Relaxed structures from a DFT study of one V atom on free-standing monolayer 1H-WS2 with two neighbouring S vacancies in the upper face

They can include metastable forms and reference structures, such as a clean host or a free molecule. Learned potentials proposed many of the starting structures, and made any amorphous part.

A slab (S52VW27, net moment 1 μB), relaxed in r2SCAN+rVV10:
80
Lattice="14.2655 8.2362 0 -14.2655 8.2362 0 0 0 17" pbc="T T F"
S -0.803 1.462 6.737
S 0.792 15.094 6.752
S 2.368 1.446 6.928
S 11.851 6.85 6.89
S -10.262 6.859 6.945
S -5.548 4.135 7.043
S -2.401 4.156 6.96
S 0.814 4.152 6.974
S -0.796 6.91 7.034
S 0.791 9.622 7.045
S 10.297 9.634 6.973
S 2.412 12.336 6.957
S 5.582 12.345 7.027
S -0.813 12.354 6.977
S 3.973 4.115 7.096
S 7.127 4.133 7.113
S -7.134 6.895 7.065
S -3.975 6.902 7.063
S 2.393 6.873 7.07
S 5.561 6.86 7.106
S 8.73 6.879 7.077
S -8.741 9.646 7.088
S -5.565 9.639 7.102
S -2.386 9.641 7.07
S 3.98 9.6 7.062
S 7.148 9.604 7.067
S -3.977 12.368 7.068
W 13.52 7.869 8.255
W 0.685 2.244 8.423
W -2.299 2.278 8.435
W -11.98 7.779 8.381
W 0.802 13.355 8.442
W -0.796 5.03 8.54
W 3.954 13.279 8.531
W 3.888 2.265 8.626
W -7.132 5.048 8.609
W -3.953 5.042 8.591
W 2.363 5.024 8.615
W -8.761 7.792 8.602
W -5.557 7.796 8.644
W -2.376 7.802 8.621
W 0.793 7.794 8.613
W 3.965 7.788 8.647
W 10.397 7.823 8.557
W 5.562 10.535 8.618
W 8.752 10.539 8.6
W -3.956 10.556 8.647
W -0.778 10.57 8.602
W 2.377 10.551 8.586
W -2.334 13.329 8.553
W 5.541 5.035 8.675
W 8.738 5.06 8.651
W 7.16 7.794 8.651
W -7.155 10.538 8.671
S 2.059 1.211 10.1
S -2.322 4.042 10.081
S 0.721 4.01 10.08
S -10.468 6.877 10.065
S 10.457 9.639 10.094
S 5.521 12.389 10.147
S -0.718 12.501 10.112
S 2.337 12.455 10.083
S -2.081 15.246 10.062
S -5.528 4.13 10.165
S 3.909 4.089 10.204
S 7.145 4.139 10.23
S -0.79 6.839 10.152
S -7.175 6.874 10.18
S -3.95 6.859 10.182
S 2.357 6.857 10.189
S 5.558 6.885 10.219
S 8.819 6.92 10.176
S -8.79 9.594 10.197
S -5.546 9.626 10.216
S -2.349 9.646 10.187
S 0.8 9.645 10.164
S 3.954 9.649 10.18
S 7.171 9.64 10.188
S -3.894 12.422 10.177
V 0.596 15.357 10.263

A slab (S52VW27, net moment 1 μB), relaxed in r2SCAN+rVV10:
80
Lattice="14.2655 8.2362 0 -14.2655 8.2362 0 0 0 17" pbc="T T F"
V 13.399 7.736 6.123
S -0.776 1.404 7.49
S 0.828 15.099 7.489
S 2.448 1.414 7.574
S 0.828 4.123 7.647
S 11.826 6.828 7.593
S -10.282 6.893 7.648
S -5.556 4.12 7.726
S -2.392 4.1 7.665
S 3.986 4.129 7.732
S -7.126 6.87 7.735
S -3.965 6.86 7.738
S -0.792 6.862 7.715
S 2.386 6.867 7.734
S 8.692 6.86 7.726
S -8.697 9.624 7.732
S -2.382 9.601 7.738
S 0.79 9.601 7.726
S 3.958 9.61 7.739
S 7.124 9.61 7.739
S 10.281 9.619 7.658
S -3.98 12.334 7.726
S -0.795 12.331 7.657
S 2.354 12.351 7.665
S 5.546 12.357 7.715
S 7.132 4.118 7.756
S 5.544 6.866 7.758
S -5.548 9.605 7.758
W -2.327 2.19 9.147
W 0.809 2.191 9.092
W -11.964 7.843 9.092
W 13.489 7.788 9.077
W 0.732 13.363 9.147
W -0.784 4.981 9.224
W 10.332 7.795 9.229
W -2.349 13.287 9.229
W 3.921 13.304 9.225
W 3.943 2.277 9.263
W -7.142 5.037 9.289
W -3.952 5.007 9.274
W 2.375 5.014 9.271
W 5.547 5.033 9.318
W 8.73 5.041 9.301
W -8.736 7.787 9.271
W -5.547 7.769 9.313
W -2.371 7.765 9.295
W 0.791 7.769 9.289
W 3.954 7.785 9.313
W 7.138 7.786 9.308
W -7.134 10.524 9.318
W -3.954 10.525 9.308
W -0.786 10.54 9.277
W 2.36 10.547 9.274
W 5.539 10.538 9.296
W 8.735 10.522 9.277
S 0.758 3.966 10.746
S -10.452 6.911 10.746
S 12.061 6.964 10.744
S 2.219 1.282 10.77
S -2.319 3.988 10.764
S -5.538 4.109 10.845
S -0.785 6.799 10.827
S 8.774 6.889 10.842
S 0.789 9.623 10.845
S 10.414 9.593 10.796
S -3.913 12.39 10.842
S 5.495 12.393 10.827
S -0.751 12.459 10.795
S 2.293 12.471 10.765
S 3.932 4.09 10.853
S 7.144 4.125 10.877
S -3.945 6.829 10.858
S 2.359 6.837 10.857
S -7.165 6.862 10.857
S 5.547 6.873 10.877
S -8.758 9.598 10.853
S -5.54 9.605 10.877
S -2.355 9.613 10.857
S 3.941 9.642 10.859
S 7.148 9.627 10.858

A slab (S52VW27, net moment 1 μB), relaxed in r2SCAN+rVV10:
80
Lattice="14.2655 8.2362 0 -14.2655 8.2362 0 0 0 17" pbc="T T F"
V 11.916 8.664 6.275
S -0.65 1.53 7.186
S -2.415 14.915 7.32
S 0.797 15.096 7.275
S -2.392 4.171 7.425
S -11.823 9.613 7.448
S 10.176 9.691 7.371
S 0.856 4.143 7.479
S -5.582 4.154 7.528
S 8.671 6.83 7.508
S -10.291 6.882 7.483
S -0.785 6.891 7.542
S 7.087 9.607 7.542
S -0.761 12.321 7.5
S 2.359 12.343 7.495
S 5.545 12.352 7.539
S 3.979 4.108 7.586
S 5.531 6.849 7.588
S -7.142 6.883 7.573
S -3.974 6.889 7.562
S 2.389 6.867 7.579
S -8.714 9.621 7.59
S -5.557 9.606 7.605
S -2.378 9.611 7.581
S 0.79 9.603 7.571
S 3.947 9.603 7.574
S -7.145 12.336 7.596
S -3.977 12.305 7.56
W 13.421 7.851 8.678
W -2.333 2.234 8.835
W 0.79 2.206 8.915
W -11.983 7.731 8.943
W 10.346 7.785 8.947
W -0.787 4.998 9.026
W 0.809 13.388 8.979
W -7.149 5.041 9.114
W -3.957 5.018 9.07
W 2.38 5.017 9.121
W -8.752 7.78 9.121
W -2.372 7.771 9.128
W 0.794 7.772 9.132
W 7.141 7.782 9.111
W -10.334 10.497 9.125
W -0.779 10.541 9.123
W 2.361 10.546 9.117
W 5.535 10.532 9.121
W 8.7 10.54 9.066
W -5.533 13.269 9.117
W -2.335 13.272 9.051
W 3.933 13.289 9.058
W 5.545 5.023 9.16
W -5.555 7.77 9.152
W 3.957 7.782 9.152
W -7.14 10.518 9.17
W -3.956 10.519 9.154
S -2.324 3.964 10.526
S 12.091 7.011 10.457
S 10.44 9.591 10.498
S 0.74 3.974 10.569
S -10.455 6.873 10.604
S 8.818 6.91 10.612
S -12.09 9.473 10.587
S -0.719 12.482 10.614
S 2.319 12.467 10.612
S -5.532 4.106 10.65
S 3.93 4.085 10.707
S 7.155 4.131 10.714
S -3.946 6.817 10.682
S -0.79 6.793 10.656
S 2.364 6.841 10.703
S -7.171 6.854 10.696
S 5.567 6.875 10.704
S -8.765 9.589 10.709
S -5.543 9.599 10.725
S -2.353 9.612 10.702
S 0.792 9.623 10.692
S 3.947 9.639 10.696
S 7.159 9.619 10.667
S -3.906 12.4 10.67
S 5.507 12.381 10.66

A slab (S52VW27, net moment 1 μB), relaxed in r2SCAN+rVV10:
80
Lattice="14.2655 8.2362 0 -14.2655 8.2362 0 0 0 17" pbc="T T F"
V -13.47 8.691 6.082
S -0.872 1.413 7.496
S 0.787 15.003 7.495
S 2.348 1.357 7.667
S 0.793 4.126 7.678
S -2.431 4.17 7.667
S -10.297 6.858 7.676
S -0.805 6.893 7.737
S 10.273 9.634 7.693
S -0.785 12.311 7.692
S 2.398 12.278 7.665
S 5.568 12.326 7.736
S -2.323 15.128 7.653
S -5.567 4.127 7.752
S 3.967 4.102 7.785
S 2.387 6.842 7.772
S 5.562 6.841 7.8
S -7.145 6.879 7.771
S -3.989 6.894 7.767
S 8.745 6.869 7.77
S -8.729 9.618 7.784
S -5.559 9.63 7.799
S -2.392 9.619 7.768
S 0.792 9.584 7.752
S 3.978 9.568 7.767
S 7.137 9.589 7.768
S -7.125 12.357 7.806
S -3.944 12.371 7.77
W -0.63 16.105 9.058
W -2.334 2.328 9.159
W 0.617 2.255 9.165
W -0.814 5.022 9.246
W -12.008 7.646 9.162
W 0.849 13.28 9.157
W 3.942 13.254 9.245
W 3.904 2.253 9.311
W -7.147 5.035 9.318
W -3.973 5.042 9.302
W 2.35 4.992 9.314
W -8.766 7.773 9.313
W -5.565 7.789 9.347
W -2.386 7.787 9.325
W 0.789 7.763 9.318
W 3.965 7.756 9.348
W 7.162 7.774 9.345
W 10.391 7.824 9.263
W -3.95 10.549 9.345
W -0.78 10.527 9.307
W 2.382 10.508 9.301
W 5.553 10.51 9.324
W 8.729 10.531 9.307
W -5.512 13.288 9.346
W -2.293 13.318 9.263
W 5.541 5.015 9.362
W -7.15 10.524 9.362
S 2.092 1.208 10.748
S -2.091 15.262 10.738
S 0.696 4.001 10.809
S -2.344 4.059 10.81
S -10.455 6.838 10.805
S 10.434 9.643 10.806
S -0.697 12.446 10.806
S 2.344 12.41 10.809
S -5.547 4.12 10.875
S 3.909 4.059 10.895
S -0.801 6.825 10.858
S 2.356 6.822 10.89
S -7.18 6.863 10.889
S -3.965 6.856 10.89
S 5.563 6.855 10.915
S 8.821 6.905 10.875
S -8.794 9.588 10.894
S -5.547 9.623 10.914
S -2.358 9.627 10.892
S 0.796 9.606 10.875
S 3.958 9.609 10.89
S 7.16 9.614 10.892
S -7.115 12.363 10.917
S -3.874 12.419 10.875
S 5.51 12.364 10.857

A slab (S52VW27, net moment 3 μB), relaxed in r2SCAN+rVV10:
80
Lattice="14.2655 8.2362 0 -14.2655 8.2362 0 0 0 17" pbc="T T F"
S -0.998 2.118 6.496
S 2.211 1.3 6.976
S 0.986 14.761 7.01
S 0.824 4.361 7.067
S -10.21 6.776 7.147
V -0.069 0.288 7.215
S 3.949 4.108 7.239
S -2.514 4.343 7.16
S -0.821 6.994 7.243
S 10.293 9.61 7.188
S -0.82 12.236 7.248
S 2.441 12.203 7.228
S -5.575 4.132 7.289
S 7.142 4.123 7.298
S -7.132 6.864 7.297
S -4.016 6.932 7.306
S 2.41 6.913 7.285
S 5.578 6.851 7.306
S 8.79 6.868 7.294
S -8.767 9.604 7.251
S -5.575 9.63 7.316
S -2.41 9.623 7.318
S 0.809 9.596 7.315
S 4.009 9.568 7.316
S 7.156 9.591 7.301
S 5.577 12.307 7.292
S -3.936 12.37 7.303
S -2.104 15.202 7.375
W 0.57 2.483 8.423
W -2.291 2.434 8.527
W -11.913 7.643 8.559
W 3.803 2.231 8.723
W -0.815 5.117 8.709
W 0.796 13.128 8.74
W 2.357 5.041 8.782
W 5.53 5.006 8.84
W -4.004 5.087 8.842
W -8.772 7.765 8.803
W 10.417 7.82 8.814
W -7.189 10.526 8.847
W 8.763 10.526 8.824
W 3.951 13.238 8.795
W -7.144 5.032 8.863
W -5.586 7.803 8.883
W -2.408 7.806 8.869
W 0.794 7.779 8.855
W 3.993 7.758 8.879
W 7.183 7.765 8.861
W -3.98 10.544 8.883
W -0.796 10.49 8.88
W 2.415 10.466 8.873
W 5.579 10.497 8.879
W -5.514 13.281 8.86
W -2.319 13.263 8.863
W -0.379 15.419 9.11
S 1.955 1.251 10.078
S 0.683 4.043 10.243
S 3.875 4.016 10.335
S -2.312 4.084 10.265
S -10.46 6.873 10.3
S -8.883 9.608 10.338
S 10.543 9.685 10.264
S -5.54 4.104 10.415
S 7.117 4.117 10.406
S -0.807 6.842 10.385
S 2.373 6.814 10.407
S 5.582 6.823 10.422
S -7.205 6.878 10.416
S -3.989 6.878 10.441
S 8.82 6.901 10.395
S -5.607 9.637 10.435
S 0.807 9.577 10.442
S 7.208 9.597 10.421
S -3.933 12.382 10.431
S -0.747 12.36 10.422
S 2.364 12.363 10.381
S 5.524 12.358 10.41
S -2.4 9.614 10.452
S 4.001 9.578 10.455
S -2.261 15.16 10.504

A slab (S52VW27, net moment 3 μB), relaxed in r2SCAN+rVV10:
80
Lattice="14.2655 8.2362 0 -14.2655 8.2362 0 0 0 17" pbc="T T F"
S -0.795 1.578 6.734
S 11.671 6.757 6.796
S 10.218 9.664 6.938
S 2.371 1.416 7.035
S 0.812 4.139 7.046
S -2.428 4.205 6.97
S 8.622 6.849 7.043
S -10.25 6.856 7.02
S -0.824 12.312 7.018
S 2.446 12.287 6.98
S 3.959 4.112 7.133
S 7.114 4.117 7.138
S -5.576 4.16 7.054
S 2.366 6.845 7.113
S 5.513 6.838 7.118
S -7.119 6.897 7.1
S -3.981 6.913 7.099
S -0.809 6.895 7.08
S -8.727 9.634 7.133
S -5.557 9.639 7.144
S -2.395 9.622 7.121
S 0.778 9.589 7.097
S 3.967 9.563 7.086
S 7.094 9.605 7.062
S -3.974 12.345 7.119
S 5.559 12.351 7.074
S 0.707 15.137 7.231
V 13.006 8.05 8.03
W -2.363 2.327 8.416
W 0.682 2.266 8.513
W 10.254 7.822 8.501
W 0.827 13.125 8.523
W -0.818 5.022 8.588
W -7.137 5.051 8.641
W -3.976 5.051 8.617
W -11.809 7.824 8.568
W 7.108 7.787 8.649
W 2.391 10.497 8.628
W 5.539 10.518 8.641
W 8.702 10.549 8.586
W -2.339 13.326 8.601
W 3.953 13.27 8.601
W 3.917 2.284 8.678
W 2.351 5.011 8.672
W 5.53 5.031 8.702
W 8.716 5.063 8.665
W -8.717 7.781 8.656
W -5.551 7.797 8.689
W -2.387 7.788 8.672
W 0.777 7.766 8.664
W 3.945 7.761 8.68
W -7.146 10.536 8.709
W -3.959 10.547 8.7
W -0.795 10.536 8.662
W 0.181 15.329 9.591
S 12.008 7.083 10.036
S -2.36 4.03 10.11
S 10.39 9.644 10.059
S 2.174 1.32 10.189
S 0.689 4.014 10.155
S -5.545 4.116 10.183
S -3.96 6.846 10.228
S -0.808 6.82 10.205
S 2.345 6.839 10.241
S -10.353 6.857 10.183
S -7.146 6.862 10.232
S 5.543 6.875 10.245
S 8.755 6.928 10.176
S -8.759 9.598 10.246
S -2.363 9.623 10.247
S 0.798 9.608 10.213
S 3.961 9.609 10.221
S 7.151 9.632 10.193
S -3.91 12.438 10.211
S -0.759 12.443 10.207
S 2.377 12.36 10.162
S 5.53 12.365 10.185
S 3.92 4.099 10.256
S 7.143 4.144 10.258
S -5.546 9.627 10.266
